Relaxed crystal structures

KCoS2 (I-4m2), relaxed in r2SCAN:
{"group": "I-4m2", "cell": {"a": 3.706, "c": 12.636}, "sites": [["K", "2a", 0, 0, 0], ["Co", "2c", 0, 0.5, 0.25], ["S", "4e", 0, 0, 0.344]]}

K2CoS3 (C2/m), relaxed in r2SCAN:
{"group": "C2/m", "cell": {"a": 12.985, "b": 6.572, "c": 9.338, "beta": 126.34}, "sites": [["K", "4i", 0.1978, 0, 0.8143], ["K", "4i", 0.4148, 0, 0.6332], ["Co", "4i", 0.1119, 0, 0.1717], ["S", "4i", 0.2953, 0, 0.222], ["S", "4i", 0.1104, 0, 0.3984], ["S", "4g", 0, 0.2586, 0]]}
